Trigonal Sr2PtAu3 from first principles

Sr2PtAu3 was derived from Sr2PtPd3 (R-3m; itself a constructed crystal) by replacing Pd by Au.

How was it computed?
The geometry is from r2SCAN (our DFT code, 500 eV cutoff) under symmetry constraints. Values from the hybrid HSE06 (our DFT code), PBEsol (our DFT code) and the machine-learned potential MACE-MPA-0 follow a separate relaxation.

Computing times, on virtual CPUs of a shared Intel Xeon server
Method | k-points | One run
r2SCAN (our DFT code) | 9×9×9 | 3.1 min on 1 CPU
r2SCAN (VASP) | 9×9×9 | not given
PBEsol (our DFT code) | 9×9×9 | 2.2 min on 1 CPU
r2SCAN (our DFT code, second run) | 9×9×9 | 5.9 min on 1 CPU
SCAN+rVV10 (VASP) | 9×9×9 | not given
HSE06 (our DFT code) | 7×7×7 | 2.1 min on 6 CPUs
MACE-MPA-0 | n/a | 1.1 s on 1 CPU
One run is the wall time to compute the 6-atom cell from scratch, at fixed geometry with those k-points, plus any analysis of its bands, orbitals and charges, which differs between methods.

HSE06 tends to make a metal's bands too wide and its moments too large, so a GGA is often nearer to measurement. The density of states is a broadened average over interpolated bands, and can be 20% or more from the value at the Fermi level itself.

What does the calculation predict?
Formation energy (eV/atom): r2SCAN gives −0.710, HSE06 gives −0.652, PBEsol gives −0.661, MACE-MPA-0 gives −0.653
Volume per atom (Å³): r2SCAN gives 22.01, HSE06 gives 22.24, PBEsol gives 21.22, MACE-MPA-0 gives 22.47
Bulk modulus (GPa): PBEsol gives 96, MACE-MPA-0 gives 64
Density of states at E_F (states/eV per atom): r2SCAN gives 0.48, HSE06 gives 0.40, PBEsol gives 0.51
Shear modulus (GPa): PBEsol gives 28, MACE-MPA-0 gives 21
Debye temperature from elasticity (K): PBEsol gives 180, MACE-MPA-0 gives 156
Highest phonon at Γ (cm⁻¹): r2SCAN gives 164, HSE06 gives 161, PBEsol gives 178, MACE-MPA-0 gives 147

It has no band gap in r2SCAN. It has none in HSE06 either.

What is known of its stability?
At 0 K, r2SCAN finds no imaginary vibration at the zone centre.

Where are the atoms?
The crystal is trigonal (R-3m). Its primitive cell in fractional coordinates:
a, b, c = 5.684, 5.684, 5.684 Å; α, β, γ = 60.74°, 60.74°, 60.74°
Sr 0.3726 0.3726 0.3726
Sr 0.6274 0.6274 0.6274
Au 0 0 0.5
Au 0.5 0 0
Au 0 0.5 0
Pt 0 0 0